Relaxed structures: Fm-3m MgO(100) on C2/m Ga2O3(100)

2 cells of MgO(100) on 1 of Ga2O3(100), with [011] along [010]; the film is strained by +2.7% and −1.9% in the plane and −0.1% along its normal. The learned potential PET-MAD placed the film on the substrate, for up to three pairs of terminations. DFT then relaxed up to 6 Å on each side of the interface, with the rest of the substrate held and the rest of the film rigid, and the same atoms of each slab alone.

The strained slab of Fm-3m MgO(100) alone (18 Mg and 18 O atoms), relaxed in r2SCAN+rVV10:
36
Lattice="3.0397 0 0 0 5.807 0 0 0 30.24" pbc="T T F"
O 1.524 1.452 6.723
O 1.524 4.355 6.723
Mg 0.004 0 6.765
Mg 0.004 2.904 6.765
O 0.004 0 8.844
Mg 1.524 1.452 8.838
O 0.004 2.904 8.844
Mg 1.524 4.355 8.838
Mg 0.004 0 10.936
O 1.524 1.452 10.935
Mg 0.004 2.904 10.936
O 1.524 4.355 10.935
O 0.004 0 13.029
Mg 1.524 1.452 13.029
O 0.004 2.904 13.029
Mg 1.524 4.355 13.029
Mg 0.004 0 15.12
O 1.524 1.452 15.12
Mg 0.004 2.904 15.12
O 1.524 4.355 15.12
O 0.004 0 17.211
Mg 1.524 1.452 17.211
O 0.004 2.904 17.211
Mg 1.524 4.355 17.211
Mg 0.002 0 19.305
O 1.523 1.452 19.288
Mg 0.002 2.903 19.305
O 1.523 4.355 19.288
O 0.002 0 21.375
Mg 1.522 1.452 21.394
O 0.002 2.903 21.375
Mg 1.522 4.355 21.394
Mg 0.002 0 23.475
O 1.523 1.452 23.493
Mg 0.002 2.904 23.475
O 1.523 4.356 23.493
